Relaxed surfaces of Sc6Ge7Br (Pmmn)

Miller indices refer to the conventional cell with roughly a = 3.9 Å, b = 3.8 Å, c = 37.7 Å. A slab's termination, or an adsorbate's site, needn't be the most stable one. Unless it was free, the lattice is the bulk crystal's, which may come from another functional.

A (001) slab (2 Br, 14 Ge and 12 Sc atoms), relaxed in r2SCAN+rVV10:
28
Lattice="3.7136 0 0 0 3.992 0 0 0 49.8368" pbc="T T F"
Br 0.928 0.998 7.443
Sc 2.785 0.998 9.396
Ge 0.928 2.994 10.298
Ge 2.785 2.994 12.039
Sc 0.928 0.998 12.471
Sc 2.785 2.994 14.797
Ge 0.928 0.998 15.26
Ge 2.785 0.998 17.071
Sc 0.928 2.994 17.541
Sc 2.785 0.998 19.833
Ge 0.928 2.994 20.311
Ge 2.785 2.994 22.066
Sc 0.928 0.998 22.723
Ge 0.928 2.994 24.874
Ge 2.785 0.998 24.963
Sc 2.785 2.994 27.113
Ge 0.928 0.998 27.771
Ge 2.785 0.998 29.526
Sc 0.928 2.994 30.004
Sc 2.785 0.998 32.296
Ge 0.928 2.994 32.766
Ge 2.785 2.994 34.577
Sc 0.928 0.998 35.04
Sc 2.785 2.994 37.366
Ge 0.928 0.998 37.797
Ge 2.785 0.998 39.539
Sc 0.928 2.994 40.441
Br 2.785 2.994 42.394

A (113) slab (8 Br, 56 Ge and 48 Sc atoms), relaxed in r2SCAN+rVV10:
112
Lattice="5.4523 0 0 2.1359 38.5566 0 0 0 25.55" pbc="T T F"
Br 5.661 24.16 6.97
Ge 7.03 37.468 7.647
Ge 4.937 1.344 8.105
Ge 2.089 11.839 8.104
Ge 5.926 16.953 8.115
Ge 3.574 6.674 8.34
Ge 2.98 32.651 8.293
Sc 4.752 12.303 8.398
Sc 4.27 38.416 8.433
Sc 3.15 17.599 8.485
Sc 0.77 7.161 8.595
Ge 4.262 27.555 8.581
Sc 5.645 33.188 8.613
Ge 4.51 15.027 8.664
Sc 6.951 28.014 8.797
Ge 0.679 9.911 8.902
Sc 1.827 14.545 8.911
Sc 2.846 35.334 9.034
Ge 5.557 35.924 8.983
Sc 3.397 9.369 9.057
Ge 6.974 30.774 9.122
Ge 2.137 4.793 9.176
Sc 4.834 4.089 9.322
Sc 5.499 24.843 9.324
Sc 4.235 30.225 9.267
Ge 2.807 25.691 9.497
Br 2.065 19.497 9.89
Ge 3.435 1.677 10.146
Ge 0.923 1.809 10.194
Br 4.508 22.552 10.318
Ge 3.46 16.254 10.755
Ge 4.886 11.297 10.917
Sc 2.134 11.733 10.947
Sc 6.169 17.264 10.941
Ge 4.335 37.269 10.859
Sc 7.068 37.901 10.861
Ge 0.922 6.117 11.11
Ge 5.762 32.172 11.126
Sc 3.018 32.628 11.145
Sc 3.615 6.61 11.162
Ge 1.744 27.031 11.348
Sc 4.436 27.459 11.359
Sc 4.847 13.967 11.485
Ge 2.085 14.37 11.621
Sc 0.875 8.825 11.667
Sc 5.755 34.841 11.665
Ge 3.602 9.256 11.794
Ge 3.018 35.283 11.783
Sc 2.317 3.598 11.871
Sc 1.713 29.713 11.892
Sc 3.141 24.209 11.969
Ge 4.451 30.142 12.008
Ge 5.036 4.159 12.076
Ge 5.846 25.055 12.205
Br 4.827 18.904 12.574
Ge 0.927 1.086 12.697
Ge 3.738 1.215 12.853
Br 1.974 21.954 12.976
Ge 0.955 15.802 13.345
Ge 2.35 10.716 13.542
Ge 7.218 36.699 13.474
Sc 3.66 16.649 13.581
Sc 5.088 11.145 13.658
Sc 4.484 37.259 13.679
Ge 3.783 5.575 13.767
Ge 3.199 31.602 13.756
Sc 1.046 6.016 13.885
Ge 4.716 26.488 13.929
Sc 5.926 32.033 13.883
Sc 1.954 26.891 14.065
Sc 2.365 13.398 14.191
Ge 5.057 13.827 14.202
Sc 3.783 8.229 14.405
Ge 1.039 8.685 14.424
Sc 3.186 34.247 14.388
Ge 5.879 34.74 14.44
Sc 6.084 23.593 14.609
Sc 4.667 29.125 14.603
Ge 1.915 29.561 14.633
Sc 5.185 2.957 14.689
Ge 2.467 3.589 14.691
Ge 3.341 24.603 14.795
Br 2.293 18.305 15.232
Ge 3.743 0.492 15.356
Ge 1.23 0.624 15.404
Br 4.736 21.361 15.66
Ge 3.994 15.166 16.053
Sc 1.302 16.014 16.226
Sc 7.419 36.768 16.228
Sc 2.566 10.633 16.283
Ge 5.279 10.083 16.428
Ge 4.664 36.064 16.374
Sc 3.956 5.523 16.516
Sc 3.404 31.489 16.493
Ge 1.244 4.933 16.567
Sc 4.974 26.312 16.639
Ge 6.122 30.946 16.648
Sc 5.302 12.844 16.753
Sc 1.156 7.67 16.937
Ge 2.291 25.831 16.886
Ge 2.539 13.302 16.969
Sc 6.031 33.697 16.955
Sc 2.531 2.442 17.117
Sc 3.651 23.259 17.065
Sc 2.049 28.555 17.152
Ge 3.227 34.183 17.21
Ge 3.821 8.207 17.257
Ge 5.18 0.957 17.445
Ge 6.327 23.905 17.435
Ge 4.713 29.019 17.446
Ge 5.223 3.39 17.903
Br 1.14 16.698 18.58

A (111) slab (8 Br, 56 Ge and 48 Sc atoms), relaxed in r2SCAN+rVV10:
112
Lattice="5.4523 0 0 2.5294 37.7819 0 0 0 25.7547" pbc="T T F"
Br 3.535 21.65 6.761
Ge 3.98 4.834 7.735
Sc 1.156 5.432 7.941
Ge 2.161 25.285 7.852
Ge 1.238 8.204 7.951
Sc 4.828 25.868 8.04
Ge 5.017 28.651 8.025
Sc 3.901 7.563 8.082
Ge 2.353 34.874 8.106
Sc 2.207 27.993 8.186
Ge 7.862 37.347 8.225
Ge 3.759 14.838 8.621
Sc 5.056 35.921 8.75
Ge 2.526 3.121 8.831
Sc 6.441 15.541 8.896
Sc 3.371 22.741 8.953
Ge 6.124 23.609 9.02
Sc 5.229 2.446 9.064
Ge 5.214 9.792 9.269
Ge 3.585 30.23 9.329
Ge 2.353 12.994 9.441
Sc 2.483 10.223 9.541
Sc 6.311 30.686 9.619
Ge 6.341 33.489 9.632
Sc 5.122 12.602 9.74
Sc 3.63 32.98 9.755
Br 5.354 17.608 10.03
Ge 3.828 0.17 10.202
Ge 1.315 0.305 10.236
Br 2.383 20.624 10.286
Ge 1.303 4.681 10.56
Sc 3.993 5.199 10.551
Sc 2.302 25.621 10.631
Sc 1.254 7.433 10.7
Ge 5.069 25.183 10.683
Ge 4.009 7.914 10.779
Sc 5.046 27.909 10.794
Ge 2.358 28.371 10.872
Sc 2.4 35.727 11.219
Ge 1.305 14.515 11.325
Ge 5.12 35.089 11.298
Sc 4.01 15.538 11.379
Sc 2.711 2.305 11.66
Sc 6.463 22.488 11.679
Ge 5.424 2.887 11.79
Ge 3.709 23.361 11.802
Ge 2.708 9.618 12.201
Sc 5.438 10.029 12.193
Ge 6.526 30.08 12.282
Sc 3.807 30.515 12.269
Sc 2.705 12.35 12.361
Ge 5.4 12.744 12.439
Sc 6.548 32.805 12.431
Ge 3.811 33.242 12.491
Br 2.683 17.389 12.778
Ge 3.852 37.709 12.813
Ge 4.13 0.073 12.942
Br 5.299 20.393 12.977
Ge 4.171 4.54 13.264
Sc 1.434 4.977 13.323
Ge 2.582 25.038 13.315
Sc 5.277 25.432 13.394
Sc 4.175 7.267 13.486
Ge 1.456 7.702 13.473
Sc 2.543 27.753 13.562
Ge 5.274 28.164 13.554
Ge 4.272 14.421 13.952
Ge 2.558 34.895 13.964
Sc 1.519 15.294 14.076
Sc 5.27 35.476 14.095
Sc 3.972 22.244 14.376
Ge 6.677 23.267 14.429
Sc 5.582 2.055 14.536
Ge 2.861 2.692 14.457
Ge 5.623 9.411 14.883
Sc 2.936 9.873 14.96
Ge 3.972 29.868 14.976
Sc 5.679 12.161 15.124
Ge 2.912 12.599 15.072
Sc 6.728 30.349 15.054
Sc 3.989 32.583 15.204
Ge 6.679 33.101 15.195
Br 5.599 17.158 15.468
Ge 6.667 37.477 15.519
Ge 4.154 37.611 15.552
Br 2.628 20.174 15.725
Sc 4.351 4.802 16
Sc 2.86 25.18 16.015
Ge 1.641 4.293 16.123
Sc 1.67 7.096 16.136
Sc 5.499 27.559 16.214
Ge 5.629 24.788 16.314
Ge 4.397 7.552 16.426
Ge 2.768 27.99 16.486
Ge 1.857 14.173 16.734
Sc 2.753 35.336 16.691
Sc 4.611 15.041 16.802
Sc 1.54 22.24 16.859
Ge 5.455 34.661 16.923
Sc 2.925 1.861 17.005
Ge 4.222 22.944 17.134
Ge 0.12 0.435 17.529
Ge 5.629 2.908 17.648
Sc 5.774 9.789 17.568
Ge 2.964 9.131 17.729
Sc 3.154 11.914 17.715
Sc 4.081 30.218 17.672
Ge 6.744 29.578 17.804
Sc 6.825 32.35 17.814
Ge 5.821 12.496 17.902
Ge 4.001 32.948 18.02
Br 4.447 16.132 18.993

A (112) slab (8 Br, 56 Ge and 48 Sc atoms), relaxed in r2SCAN+rVV10:
112
Lattice="5.4523 0 0 -0.3935 38.0743 0 0 0 25.6781" pbc="T T F"
Ge 5.026 10.683 7.45
Br 3.539 17.828 7.674
Sc 2.214 11.291 7.752
Ge 1.97 35.882 7.876
Ge 1.051 5.607 8.043
Sc 4.821 13.403 8.038
Ge 2.156 14.016 7.975
Ge 0.455 24.463 8.142
Ge 2.407 0.267 8.166
Sc 3.7 6.105 8.265
Sc 3.138 23.721 8.271
Ge 3.597 8.878 8.397
Sc 0.876 8.341 8.584
Sc 4.662 36.882 8.596
Ge 3.352 31.109 8.833
Ge 5.066 3.788 9.011
Br 2.076 21.462 8.955
Sc 0.568 31.672 9.111
Sc 2.31 3.09 9.202
Ge 4.498 26.103 9.319
Ge 0.49 34.426 9.305
Sc 3.233 33.842 9.393
Ge 0.654 15.411 9.459
Sc 3.347 16.289 9.576
Sc 1.813 26.424 9.695
Ge 1.892 29.271 9.801
Sc 4.61 28.8 9.99
Ge 0.909 0.737 10.183
Ge 3.847 0.871 10.22
Ge 2.363 10.366 10.304
Sc 5.048 10.839 10.316
Sc 2.294 13.108 10.624
Sc 0.717 23.213 10.696
Ge 3.847 5.238 10.847
Ge 5.061 13.527 10.765
Sc 1.09 5.734 10.865
Ge 3.458 24.228 10.859
Ge 4.726 35.89 11.089
Sc 2.008 36.529 11.052
Sc 3.801 7.975 11.231
Ge 1.076 8.412 11.327
Br 2.327 18.08 11.312
Br 4.863 21.11 11.683
Ge 0.687 30.82 11.681
Sc 3.395 31.281 11.678
Sc 5.243 2.772 11.775
Ge 2.51 3.348 11.942
Sc 0.687 33.525 12.057
Ge 3.404 33.973 12.143
Ge 3.691 15.08 12.228
Sc 0.986 15.967 12.292
Ge 2.09 25.727 12.305
Sc 4.848 26.129 12.316
Sc 2.12 28.438 12.613
Ge 4.843 28.838 12.712
Ge 3.851 0.321 12.765
Ge 1.208 0.456 12.913
Ge 5.275 10.013 12.967
Sc 2.545 10.413 13.065
Sc 5.269 12.722 13.362
Ge 2.575 13.124 13.373
Sc 3.679 22.884 13.386
Ge 1.261 4.878 13.535
Ge 0.974 23.771 13.45
Sc 3.978 5.326 13.621
Ge 2.155 35.503 13.736
Sc 4.874 36.079 13.903
Sc 1.27 7.57 14
Ge 3.978 8.031 13.997
Br 5.254 17.741 13.996
Br 2.338 20.771 14.366
Ge 3.589 30.439 14.351
Sc 0.864 30.876 14.447
Sc 2.657 2.322 14.626
Ge 5.392 2.961 14.589
Ge 1.207 14.623 14.819
Sc 3.575 33.117 14.813
Ge 0.818 33.613 14.831
Ge 5.056 25.324 14.913
Sc 3.948 15.638 14.982
Sc 2.371 25.743 15.054
Sc 5.069 28.012 15.362
Ge 2.302 28.485 15.375
Ge 4.15 0.04 15.495
Ge 0.818 37.98 15.458
Sc 0.055 10.051 15.688
Ge 2.774 9.58 15.878
Sc 2.853 12.427 15.984
Sc 1.318 22.562 16.102
Ge 4.011 23.44 16.219
Sc 1.433 5.009 16.285
Ge 4.175 4.425 16.373
Ge 0.167 12.748 16.359
Sc 2.355 35.761 16.476
Sc 4.097 7.179 16.567
Br 2.589 17.389 16.723
Ge 5.052 35.063 16.667
Ge 1.314 7.741 16.846
Sc 0.003 1.969 17.082
Sc 3.79 30.51 17.094
Ge 1.069 29.973 17.281
Sc 1.527 15.13 17.407
Sc 0.965 32.746 17.413
Ge 2.652 0.509 17.512
Ge 4.211 14.388 17.536
Sc -0.156 25.448 17.64
Ge 3.615 33.244 17.635
Ge 2.509 24.835 17.703
Ge 2.695 2.969 17.802
Sc 2.451 27.56 17.926
Br 1.126 21.023 18.005
Ge 5.091 28.168 18.229

A (112) slab (8 Br, 56 Ge and 48 Sc atoms), relaxed in r2SCAN+rVV10:
112
Lattice="5.4523 0 0 -0.3935 38.0743 0 0 0 25.2722" pbc="T T F"
Br 3.658 22.216 6.628
Ge 0.993 30.774 7.393
Ge 2.585 3.391 7.513
Sc 5.303 2.656 7.706
Sc 3.651 31.377 7.666
Ge 3.736 34.102 7.828
Sc 0.924 33.496 7.949
Ge 2.257 25.72 8.002
Ge 3.676 15.026 8.199
Sc 4.945 26.199 8.192
Ge 4.972 28.98 8.35
Ge 5.28 9.911 8.517
Sc 0.899 15.695 8.525
Sc 2.232 28.427 8.525
Ge 3.94 0.245 8.635
Ge 1.282 0.454 8.706
Sc 2.494 10.401 8.774
Ge 2.258 13.137 8.864
Sc 3.485 23.065 8.925
Ge 1.185 4.832 8.983
Ge 0.795 23.928 9.044
Sc 5.027 12.671 9.145
Ge 2.323 35.705 9.15
Sc 3.897 5.216 9.304
Ge 3.871 8.025 9.446
Sc 1.138 7.548 9.628
Sc 5.038 36.099 9.589
Br -0.168 17.685 9.809
Br 2.476 20.845 10.065
Ge 3.753 30.491 10.239
Sc 2.67 2.347 10.283
Sc 1 30.968 10.251
Ge -0.029 2.88 10.388
Sc 3.75 33.202 10.538
Ge 1.054 33.687 10.67
Ge 5.183 25.387 10.801
Sc 2.423 25.818 10.784
Ge 1.21 14.495 10.873
Sc 3.923 15.523 10.996
Ge 4.206 0.122 11.22
Sc 5.154 28.096 11.176
Ge 1.016 37.995 11.247
Ge 2.438 28.535 11.264
Ge 2.627 9.556 11.351
Sc 5.33 9.993 11.356
Sc 1.121 22.607 11.604
Sc 2.594 12.26 11.751
Ge 3.826 23.473 11.786
Ge 4.078 4.432 11.932
Ge 5.285 12.67 11.86
Sc 1.363 4.871 11.96
Ge -0.285 35.206 12.209
Sc 2.449 35.779 12.198
Sc 4.083 7.152 12.26
Ge 1.349 7.563 12.359
Br 2.588 17.264 12.522
Br -0.059 20.422 12.75
Ge 1.181 30.123 12.914
Sc 3.899 30.534 13.012
Sc 0.08 1.907 13.074
Ge 2.814 2.48 13.063
Sc 1.167 32.815 13.312
Ge 3.903 33.254 13.34
Ge 2.696 25.016 13.413
Ge 4.155 14.213 13.486
Sc -0.064 25.426 13.522
Sc 1.409 15.079 13.669
Sc 2.652 27.693 13.916
Ge -0.098 28.13 13.921
Ge 0.091 9.151 14.008
Ge 1.12 37.765 14.025
Sc 2.827 9.59 14.096
Ge 3.775 37.564 14.053
Sc 4.059 22.163 14.276
Ge 1.319 23.191 14.399
Sc 0.106 11.868 14.488
Ge 2.799 12.298 14.472
Ge 1.476 3.999 14.602
Sc 4.231 4.483 14.734
Ge 2.559 34.806 14.884
Sc 1.529 6.718 15.022
Ge 4.229 7.195 15.033
Sc -0.141 35.339 14.989
Br 0.054 16.841 15.207
Br 2.698 20.001 15.463
Sc 1.391 30.138 15.644
Sc 2.944 1.587 15.683
Ge 4.11 29.661 15.826
Sc 4.085 32.47 15.969
Ge 0.207 1.981 16.122
Sc 2.955 25.015 16.127
Ge 1.734 13.758 16.228
Sc 4.497 14.621 16.347
Ge 1.344 32.854 16.29
Ge 0.272 24.549 16.408
Sc 0.035 27.285 16.498
Ge 1.247 37.232 16.567
Ge 4.042 37.441 16.638
Sc 0.297 9.259 16.748
Sc 1.63 21.991 16.748
Ge 2.701 27.775 16.755
Ge 3.01 8.706 16.922
Sc 3.036 11.487 17.08
Ge 4.306 22.66 17.074
Sc 1.605 4.19 17.324
Ge 0.272 11.965 17.27
Ge 4.245 3.584 17.444
Sc 4.331 6.309 17.606
Sc 2.678 35.03 17.566
Ge -0.055 34.295 17.759
Ge 1.537 6.912 17.879
Br 4.323 15.47 18.644

A (113) slab (8 Br, 56 Ge and 48 Sc atoms), relaxed in r2SCAN+rVV10 with the first 46 atoms held:
112
Lattice="5.4523 0 0 2.1359 38.5566 0 0 0 25.2493" pbc="T T F"
Sc 4.567 37.277 10.682
Ge 3.696 5.651 10.791
Ge 3.302 31.464 10.815
Sc 0.97 6.121 10.893
Sc 6.028 31.925 10.914
Sc 2.234 13.601 11.121
Ge 4.764 26.264 11.08
Ge 4.96 14.018 11.211
Sc 2.037 26.682 11.17
Sc 3.696 8.357 11.377
Sc 3.302 34.161 11.398
Ge 0.97 8.818 11.477
Ge 6.028 34.631 11.5
Sc 5.157 3.005 11.609
Ge 2.431 3.646 11.748
Sc 4.764 28.953 11.662
Sc 6.225 23.392 11.849
Ge 2.037 29.409 11.761
Ge 3.499 24.27 12.039
Br 2.234 18.511 12.184
Ge 3.892 0.529 12.464
Ge 1.166 0.622 12.484
Br 4.96 21.196 12.765
Ge 3.696 15.437 12.909
Sc 0.97 16.316 13.1
Ge 5.157 10.298 13.188
Ge 4.764 36.061 13.201
Sc 2.431 10.754 13.287
Sc 2.037 36.702 13.339
Ge 1.166 5.076 13.449
Ge 6.225 30.889 13.472
Sc 3.892 5.546 13.55
Sc 3.499 31.35 13.572
Ge 2.234 25.689 13.738
Sc 5.157 13.025 13.778
Sc 4.96 26.106 13.828
Ge 2.431 13.443 13.869
Sc 1.166 7.782 14.034
Ge 3.892 8.243 14.134
Sc 6.225 33.586 14.056
Ge 3.499 34.056 14.158
Sc 2.628 2.43 14.267
Sc 2.234 28.378 14.319
Ge 5.354 3.071 14.406
Ge 4.96 28.834 14.418
Sc 3.696 22.816 14.507
Br 3.264 23.43 6.797
Ge 3.301 16.493 7.653
Ge 4.905 11.372 7.765
Ge 4.541 37.142 7.758
Sc 2.118 11.844 8.044
Sc 5.973 17.153 8.002
Ge 0.927 6.201 8.054
Ge 6 31.981 8.063
Sc 7.25 37.78 8.201
Sc 3.58 6.681 8.292
Ge 1.894 14.577 8.254
Sc 3.219 32.5 8.327
Ge 1.837 26.828 8.387
Sc 4.657 14.102 8.504
Ge 3.494 9.449 8.595
Sc 4.536 27.271 8.571
Ge 3.134 35.271 8.634
Sc 0.76 8.903 8.741
Sc 5.843 34.715 8.767
Ge 4.962 4.295 8.908
Ge 4.551 30.06 8.881
Sc 1.809 29.511 9.015
Sc 2.219 3.628 9.069
Sc 3.114 24.075 9.167
Ge 5.885 24.92 9.295
Br 4.895 19.068 9.403
Ge 1.075 1.103 9.792
Ge 3.762 1.198 9.836
Br 2.091 21.785 10.122
Ge 6.294 15.879 10.296
Sc 3.534 16.857 10.479
Ge 2.256 10.872 10.568
Sc 4.953 11.318 10.607
Ge 7.34 36.574 10.569
Ge 6.373 23.817 14.655
Br 5.102 17.922 14.826
Ge 3.392 38.432 15.033
Ge 4.024 0.083 15.126
Br 2.31 20.628 15.572
Ge 1.308 14.789 15.652
Sc 4.08 15.632 15.782
Sc 5.384 10.2 15.93
Sc 4.911 36.094 15.959
Ge 2.645 9.647 16.077
Ge 4.059 4.457 16.204
Sc 1.319 5.008 16.209
Sc 6.429 30.806 16.211
Ge 2.185 35.44 16.154
Sc 2.654 12.442 16.382
Sc 2.545 25.603 16.446
Ge 3.693 30.258 16.364
Sc 3.974 7.204 16.622
Ge 5.353 12.883 16.562
Ge 5.307 25.123 16.69
Sc 3.586 33.029 16.665
Sc 5.25 1.873 16.896
Ge 1.193 7.747 16.892
Sc 5.077 27.857 16.923
Ge 6.244 33.485 16.903
Sc 6.683 22.555 16.961
Ge 2.288 28.331 17.178
Ge 3.902 23.215 17.319
Ge 2.113 0.336 17.449
Ge 2.557 2.851 17.467
Ge 6.551 37.767 17.51
Br 3.929 16.281 18.151

A (111) slab (8 Br, 56 Ge and 48 Sc atoms), relaxed in r2SCAN+rVV10:
112
Lattice="5.4523 0 0 2.5294 37.7819 0 0 0 25.4324" pbc="T T F"
Ge 5.118 3.306 7.353
Sc 2.384 2.587 7.597
Br 6.32 16.959 7.586
Ge 3.509 23.744 7.766
Ge 2.367 9.82 7.872
Sc 6.191 23.014 7.946
Ge 6.422 30.407 7.987
Sc 5.012 10.453 8.125
Ge 4.952 13.184 8.159
Sc 3.635 31.032 8.216
Ge 3.726 33.761 8.187
Sc 2.168 12.577 8.267
Sc 6.367 33.165 8.348
Ge 1.02 0.25 8.695
Ge 3.72 4.85 8.715
Ge 3.812 0.463 8.751
Br 5.128 20.806 8.783
Ge 2.098 25.465 8.816
Sc 0.982 5.251 9.007
Ge 0.943 8.071 8.955
Ge 4.952 28.666 9.09
Sc 3.675 7.602 9.164
Sc 4.867 25.81 9.174
Sc 2.218 28.196 9.306
Ge 7.768 35.451 9.4
Ge 3.454 14.682 9.542
Sc 6.148 15.567 9.6
Sc 5.031 35.883 9.803
Sc 5.204 2.464 10.19
Ge 2.506 3.006 10.256
Sc 3.768 22.671 10.399
Ge 6.508 23.703 10.49
Ge 5.16 9.707 10.733
Sc 2.393 10.178 10.717
Ge 3.74 30.327 10.841
Sc 6.439 30.808 10.825
Sc 5.091 12.466 10.866
Ge 2.406 12.896 10.979
Sc 3.741 33.059 10.958
Ge 6.499 33.554 11.05
Br 5.139 17.478 11.208
Ge 3.938 0.112 11.323
Ge 1.285 0.311 11.282
Br 2.45 20.646 11.528
Ge 1.159 4.665 11.686
Sc 3.897 5.105 11.681
Sc 1.159 7.4 11.828
Ge 5.142 25.304 11.828
Sc 2.449 25.706 11.805
Ge 3.879 7.816 11.893
Sc 5.172 28.026 11.949
Ge 2.442 28.436 12.018
Ge 1.036 14.547 12.329
Sc 3.785 15.438 12.329
Sc 2.445 35.75 12.429
Ge 5.163 35.18 12.48
Sc 2.614 2.227 13.003
Ge 5.348 2.797 12.953
Sc 6.726 22.54 13.103
Ge 4.023 23.431 13.103
Ge 2.617 9.542 13.415
Sc 5.339 9.952 13.484
Ge 6.632 30.162 13.539
Sc 2.61 12.272 13.627
Ge 5.369 12.674 13.605
Sc 3.9 30.577 13.605
Ge 3.899 33.312 13.747
Sc 6.614 32.872 13.751
Br 2.609 17.332 13.904
Ge 4.044 0.084 14.11
Br 5.372 20.499 14.225
Ge 3.774 37.667 14.15
Ge 4.012 4.423 14.382
Sc 1.318 4.919 14.475
Ge 2.652 25.082 14.454
Sc 4.072 7.169 14.607
Ge 1.319 7.65 14.591
Sc 5.42 25.511 14.566
Sc 2.665 27.8 14.715
Ge 5.351 28.271 14.699
Ge 4.003 14.274 14.942
Sc 1.291 15.306 15.033
Ge 2.553 34.971 15.176
Sc 5.307 35.513 15.243
Sc 5.48 2.095 15.629
Sc 4.363 22.41 15.833
Ge 1.604 23.295 15.891
Ge 2.743 2.527 16.032
Sc 2.84 9.782 16.127
Ge 5.559 9.311 16.343
Sc 5.644 12.167 16.259
Sc 6.836 30.375 16.268
Sc 4.077 32.726 16.425
Ge 4.115 29.906 16.477
Ge 2.961 12.513 16.616
Br 5.383 17.172 16.65
Ge 6.791 33.127 16.718
Ge 6.699 37.514 16.681
Ge 4.039 37.727 16.738
Sc 4.144 4.812 17.084
Ge 1.333 4.217 17.245
Sc 1.424 6.945 17.216
Sc 2.891 25.4 17.165
Ge 5.559 24.794 17.273
Sc 5.499 27.525 17.308
Ge 4.089 7.57 17.445
Sc 4.32 14.963 17.487
Ge 2.691 28.158 17.561
Ge 1.55 14.233 17.666
Br 4.191 21.018 17.846
Sc 2.674 35.391 17.836
Ge 5.393 34.672 18.08

A (110) slab (8 Br, 56 Ge and 48 Sc atoms), relaxed in r2SCAN+rVV10 with the first 56 atoms held:
112
Lattice="5.4523 0 0 0 37.6839 0 0 0 24.4166" pbc="T T F"
Ge 4.089 0.048 10.169
Ge 4.089 4.605 10.169
Sc 1.363 5.086 10.169
Sc 4.089 7.373 10.169
Ge 1.363 7.845 10.169
Ge 4.089 14.617 10.169
Sc 1.363 15.516 10.169
Sc 4.089 22.168 10.169
Ge 1.363 23.067 10.169
Ge 4.089 29.839 10.169
Sc 1.363 30.311 10.169
Sc 4.089 32.598 10.169
Ge 1.363 33.079 10.169
Ge 1.363 37.636 10.169
Sc 0.098 2.192 11.529
Ge 2.825 2.848 11.529
Ge 0.098 9.654 11.529
Sc 2.825 10.121 11.529
Sc 0.098 12.444 11.529
Ge 2.825 12.871 11.529
Br 0.098 17.468 11.529
Br 2.825 20.215 11.529
Ge 0.098 24.813 11.529
Sc 2.825 25.24 11.529
Sc 0.098 27.563 11.529
Ge 2.825 28.03 11.529
Ge 0.098 34.836 11.529
Sc 2.825 35.492 11.529
Ge 1.56 0.048 12.888
Ge 1.56 4.605 12.888
Sc 4.286 5.086 12.888
Sc 1.56 7.373 12.888
Ge 4.286 7.845 12.888
Ge 1.56 14.617 12.888
Sc 4.286 15.516 12.888
Sc 1.56 22.168 12.888
Ge 4.286 23.067 12.888
Ge 1.56 29.839 12.888
Sc 4.286 30.311 12.888
Sc 1.56 32.598 12.888
Ge 4.286 33.079 12.888
Ge 4.286 37.636 12.888
Sc 3.021 2.192 14.248
Ge 0.295 2.848 14.248
Ge 3.021 9.654 14.248
Sc 0.295 10.121 14.248
Sc 3.021 12.444 14.248
Ge 0.295 12.871 14.248
Br 3.021 17.468 14.248
Br 0.295 20.215 14.248
Ge 3.021 24.813 14.248
Sc 0.295 25.24 14.248
Sc 3.021 27.563 14.248
Ge 0.295 28.03 14.248
Ge 3.021 34.836 14.248
Sc 0.295 35.492 14.248
Ge 1.358 4.569 7.344
Ge 4.084 33.115 7.344
Ge 4.055 7.939 7.366
Ge 1.329 29.745 7.366
Sc 4.001 5.146 7.519
Sc 1.269 7.297 7.53
Ge 1.126 14.538 7.468
Ge 3.852 23.146 7.468
Sc 3.995 30.387 7.53
Sc 1.275 32.538 7.519
Sc 3.803 15.263 7.65
Sc 1.077 22.42 7.65
Ge 0.938 0.354 7.685
Ge 3.664 37.33 7.685
Ge 5.413 2.841 8.48
Ge 2.687 34.843 8.48
Ge 2.589 9.614 8.593
Ge 5.188 12.83 8.557
Br 2.732 17.457 8.567
Br 0.006 20.227 8.567
Ge 2.462 24.854 8.557
Ge 5.315 28.07 8.593
Sc 2.688 2.232 8.818
Sc 5.305 10.075 8.83
Sc 2.492 12.453 8.85
Sc 5.218 25.231 8.85
Sc 2.579 27.609 8.83
Sc 5.414 35.452 8.818
Ge 4.388 0.042 15.618
Sc 1.774 5.035 15.594
Sc 4.506 7.387 15.594
Sc 1.78 30.297 15.594
Sc 4.5 32.649 15.594
Ge 1.662 37.642 15.618
Ge 4.63 14.556 15.715
Sc 1.953 15.445 15.667
Sc 4.679 22.239 15.667
Ge 1.904 23.128 15.715
Ge 4.478 4.563 15.824
Ge 1.774 7.861 15.83
Ge 4.5 29.823 15.83
Ge 1.752 33.121 15.824
Sc 0.354 2.204 16.819
Sc 3.08 35.48 16.819
Sc 3.148 10.184 16.881
Sc 0.516 12.35 16.893
Sc 3.242 25.334 16.893
Sc 0.421 27.5 16.881
Ge 3.2 12.908 17.004
Ge 0.474 24.776 17.004
Ge 3.086 2.899 17.095
Ge 0.346 9.543 17.05
Ge 3.073 28.14 17.05
Ge 0.36 34.784 17.095
Br 1.839 16.564 17.834
Br 4.565 21.12 17.834
